Relaxed structures from a DFT study of Al(CH3)F adsorbed on W(110)

They can include metastable forms and reference structures, such as a clean host or a free molecule. Learned potentials proposed many of the starting structures, and made any amorphous part.

A slab (AlCFH3W64), relaxed in rev-vdW-DF2 with the first 32 atoms held:
70
Lattice="10.9878 0 0 -3.6626 10.3594 0 0 0 25" pbc="T T F"
W 0 0 6
W 2.747 0 6
W 5.494 0 6
W 8.241 0 6
W -0.916 2.59 6
W 1.831 2.59 6
W 4.578 2.59 6
W 7.325 2.59 6
W -1.831 5.18 6
W 0.916 5.18 6
W 3.663 5.18 6
W 6.41 5.18 6
W -2.747 7.769 6
W 0 7.769 6
W 2.747 7.769 6
W 5.494 7.769 6
W 0.916 1.295 8.243
W 3.663 1.295 8.243
W 6.41 1.295 8.243
W 9.156 1.295 8.243
W 0 3.885 8.243
W 2.747 3.885 8.243
W 5.494 3.885 8.243
W 8.241 3.885 8.243
W -0.916 6.475 8.243
W 1.831 6.475 8.243
W 4.578 6.475 8.243
W 7.325 6.475 8.243
W -1.831 9.064 8.243
W 0.916 9.064 8.243
W 3.663 9.064 8.243
W 6.41 9.064 8.243
W 2.738 0.005 10.492
W 5.488 0.003 10.489
W 8.236 -0.001 10.488
W -0.907 2.584 10.493
W 1.827 2.582 10.491
W 4.581 2.594 10.489
W 7.327 2.591 10.486
W -1.826 5.175 10.489
W 0.919 5.182 10.492
W 3.671 5.191 10.466
W 6.415 5.179 10.489
W 0.001 7.771 10.487
W 2.744 7.774 10.489
W 5.497 7.773 10.489
W 8.241 7.765 10.488
W 7.323 10.356 10.486
W 9.137 1.292 12.64
W 4.566 6.456 12.647
W -1.828 9.047 12.641
W 6.397 9.047 12.642
W 0.896 1.265 12.732
W 3.676 1.325 12.673
W 6.409 1.294 12.656
W 0.024 3.909 12.671
W 2.757 3.904 12.674
W 5.501 3.876 12.663
W 8.256 3.884 12.661
W -0.916 6.475 12.656
W 1.821 6.479 12.666
W 7.324 6.466 12.655
W 0.91 9.079 12.662
W 3.655 9.06 12.656
F 0.91 1.337 14.943
Al 2.03 2.735 14.93
C 2.455 3.214 16.776
H 3.12 4.088 16.817
H 2.954 2.372 17.28
H 1.534 3.446 17.333

A slab (AlCFH3W64), relaxed in rev-vdW-DF2 with the first 32 atoms held:
70
Lattice="10.9878 0 0 -3.6626 10.3594 0 0 0 25" pbc="T T F"
W 0 0 6
W 2.747 0 6
W 5.494 0 6
W 8.241 0 6
W -0.916 2.59 6
W 1.831 2.59 6
W 4.578 2.59 6
W 7.325 2.59 6
W -1.831 5.18 6
W 0.916 5.18 6
W 3.663 5.18 6
W 6.41 5.18 6
W -2.747 7.769 6
W 0 7.769 6
W 2.747 7.769 6
W 5.494 7.769 6
W 0.916 1.295 8.243
W 3.663 1.295 8.243
W 6.41 1.295 8.243
W 9.156 1.295 8.243
W 0 3.885 8.243
W 2.747 3.885 8.243
W 5.494 3.885 8.243
W 8.241 3.885 8.243
W -0.916 6.475 8.243
W 1.831 6.475 8.243
W 4.578 6.475 8.243
W 7.325 6.475 8.243
W -1.831 9.064 8.243
W 0.916 9.064 8.243
W 3.663 9.064 8.243
W 6.41 9.064 8.243
W 2.75 0.005 10.489
W 8.241 0 10.487
W 10.984 0.004 10.489
W 1.823 2.59 10.485
W 4.577 2.587 10.484
W 7.313 2.595 10.494
W 10.064 2.594 10.49
W -1.827 5.183 10.487
W 0.917 5.181 10.485
W 3.673 5.173 10.495
W 6.408 5.174 10.492
W -2.739 7.782 10.465
W 0.005 7.769 10.488
W 2.753 7.764 10.489
W 5.495 7.771 10.493
W 1.834 10.352 10.486
W 3.649 1.278 12.629
W 6.411 1.277 12.645
W 2.714 3.883 12.635
W -1.841 9.051 12.645
W 0.906 1.29 12.657
W 9.15 1.307 12.661
W -0.009 3.884 12.658
W 8.242 3.902 12.682
W -0.909 6.464 12.659
W 1.844 6.476 12.658
W 4.602 6.491 12.676
W 7.344 6.518 12.655
W 0.919 9.056 12.655
W 3.664 9.062 12.657
W 6.4 9.074 12.666
W 5.477 3.851 12.777
Al 6.639 5.138 14.801
H 4.245 3.252 14.915
C 5.121 3.815 15.272
H 5.704 3.114 15.892
H 4.688 4.597 15.925
F 7.186 5.548 16.325

A slab (AlCFH3W64), relaxed in rev-vdW-DF2 with the first 32 atoms held:
70
Lattice="10.9878 0 0 -3.6626 10.3594 0 0 0 25" pbc="T T F"
W 0 0 6
W 2.747 0 6
W 5.494 0 6
W 8.241 0 6
W -0.916 2.59 6
W 1.831 2.59 6
W 4.578 2.59 6
W 7.325 2.59 6
W -1.831 5.18 6
W 0.916 5.18 6
W 3.663 5.18 6
W 6.41 5.18 6
W -2.747 7.769 6
W 0 7.769 6
W 2.747 7.769 6
W 5.494 7.769 6
W 0.916 1.295 8.243
W 3.663 1.295 8.243
W 6.41 1.295 8.243
W 9.156 1.295 8.243
W 0 3.885 8.243
W 2.747 3.885 8.243
W 5.494 3.885 8.243
W 8.241 3.885 8.243
W -0.916 6.475 8.243
W 1.831 6.475 8.243
W 4.578 6.475 8.243
W 7.325 6.475 8.243
W -1.831 9.064 8.243
W 0.916 9.064 8.243
W 3.663 9.064 8.243
W 6.41 9.064 8.243
W 0.003 0.004 10.49
W 5.495 0.001 10.487
W 8.238 0.004 10.489
W 1.829 2.586 10.486
W 4.569 2.595 10.493
W 7.319 2.593 10.489
W 10.068 2.589 10.488
W -1.83 5.181 10.487
W 0.924 5.173 10.493
W 3.657 5.173 10.491
W 6.412 5.184 10.491
W -2.742 7.769 10.489
W 0.005 7.765 10.489
W 2.75 7.773 10.491
W 5.502 7.781 10.466
W -0.915 10.355 10.488
W 0.903 1.277 12.642
W 3.666 1.276 12.64
W -0.018 3.882 12.64
W 6.396 9.046 12.647
W 6.404 1.31 12.661
W 9.148 1.29 12.656
W 2.726 3.856 12.732
W 5.509 3.915 12.673
W 8.24 3.884 12.656
W -0.9 6.474 12.661
W 1.855 6.498 12.672
W 4.59 6.492 12.674
W 7.332 6.466 12.665
W -1.833 9.055 12.656
W 0.915 9.064 12.656
W 3.652 9.068 12.665
F 2.764 3.906 14.942
Al 3.802 5.366 14.931
C 4.178 5.881 16.779
H 4.823 6.769 16.822
H 4.68 5.056 17.309
H 3.239 6.103 17.31

A slab (AlCFH3W64), relaxed in rev-vdW-DF2 with the first 32 atoms held:
70
Lattice="10.9878 0 0 -3.6626 10.3594 0 0 0 25" pbc="T T F"
W 0 0 6
W 2.747 0 6
W 5.494 0 6
W 8.241 0 6
W -0.916 2.59 6
W 1.831 2.59 6
W 4.578 2.59 6
W 7.325 2.59 6
W -1.831 5.18 6
W 0.916 5.18 6
W 3.663 5.18 6
W 6.41 5.18 6
W -2.747 7.769 6
W 0 7.769 6
W 2.747 7.769 6
W 5.494 7.769 6
W 0.916 1.295 8.243
W 3.663 1.295 8.243
W 6.41 1.295 8.243
W 9.156 1.295 8.243
W 0 3.885 8.243
W 2.747 3.885 8.243
W 5.494 3.885 8.243
W 8.241 3.885 8.243
W -0.916 6.475 8.243
W 1.831 6.475 8.243
W 4.578 6.475 8.243
W 7.325 6.475 8.243
W -1.831 9.064 8.243
W 0.916 9.064 8.243
W 3.663 9.064 8.243
W 6.41 9.064 8.243
W 2.745 0.001 10.488
W 5.499 0.013 10.466
W -0.913 2.588 10.491
W 1.832 2.589 10.491
W 4.576 2.595 10.484
W 7.325 2.59 10.487
W 0.917 5.18 10.496
W 3.649 5.189 10.498
W 6.405 5.18 10.484
W 9.146 5.17 10.466
W -2.748 7.771 10.488
W 0.012 7.761 10.49
W 2.748 7.768 10.496
W 5.495 7.77 10.491
W -3.656 10.355 10.495
W 4.581 10.357 10.491
W 6.402 1.287 12.643
W 2.745 3.87 12.65
W 8.246 3.895 12.643
W -0.954 6.435 12.63
W 4.591 6.481 12.65
W 0.94 9.114 12.63
W 0.914 1.285 12.663
W 3.654 1.299 12.662
W 9.154 1.297 12.663
W -0.001 3.87 12.661
W 5.493 3.885 12.654
W 7.318 6.482 12.662
W -1.814 9.052 12.689
W 3.677 9.07 12.661
W 6.419 9.069 12.663
W 1.846 6.464 12.774
Al 0.229 7.612 14.85
F 1.705 6.562 14.97
H -1.259 8.718 16.62
C -0.386 8.051 16.651
H -0.667 7.135 17.194
H 0.416 8.55 17.218

A slab (AlCFH3W64), relaxed in rev-vdW-DF2 with the first 32 atoms held:
70
Lattice="10.9878 0 0 -3.6626 10.3594 0 0 0 25" pbc="T T F"
W 0 0 6
W 2.747 0 6
W 5.494 0 6
W 8.241 0 6
W -0.916 2.59 6
W 1.831 2.59 6
W 4.578 2.59 6
W 7.325 2.59 6
W -1.831 5.18 6
W 0.916 5.18 6
W 3.663 5.18 6
W 6.41 5.18 6
W -2.747 7.769 6
W 0 7.769 6
W 2.747 7.769 6
W 5.494 7.769 6
W 0.916 1.295 8.243
W 3.663 1.295 8.243
W 6.41 1.295 8.243
W 9.156 1.295 8.243
W 0 3.885 8.243
W 2.747 3.885 8.243
W 5.494 3.885 8.243
W 8.241 3.885 8.243
W -0.916 6.475 8.243
W 1.831 6.475 8.243
W 4.578 6.475 8.243
W 7.325 6.475 8.243
W -1.831 9.064 8.243
W 0.916 9.064 8.243
W 3.663 9.064 8.243
W 6.41 9.064 8.243
W 0.015 0.005 10.475
W 5.499 0.005 10.485
W 1.835 2.587 10.491
W 4.577 2.593 10.489
W 7.325 2.593 10.487
W 10.068 2.586 10.49
W 0.907 5.165 10.462
W 3.662 5.173 10.489
W 6.4 5.183 10.497
W 9.153 5.18 10.488
W -2.749 7.775 10.49
W -0.008 7.765 10.479
W 2.758 7.778 10.497
W 5.489 7.767 10.495
W -0.907 10.354 10.493
W 4.588 10.355 10.494
W 6.412 1.299 12.65
W 9.152 1.298 12.644
W 0.011 3.886 12.64
W 1.808 6.412 12.633
W 7.366 6.438 12.649
W 0.912 1.289 12.652
W 3.665 1.299 12.66
W 2.77 3.883 12.668
W 5.499 3.911 12.662
W 8.247 3.881 12.662
W -0.915 6.487 12.664
W 4.575 6.492 12.738
W 6.419 9.042 12.681
W -1.839 9.061 12.659
W 0.918 9.092 12.69
W 3.664 9.096 12.711
C 5.008 8.291 14.431
H 6.069 8.659 14.693
H 5.031 7.226 14.816
Al 2.049 7.822 14.77
H 4.407 8.842 15.185
F 2.405 7.896 16.396
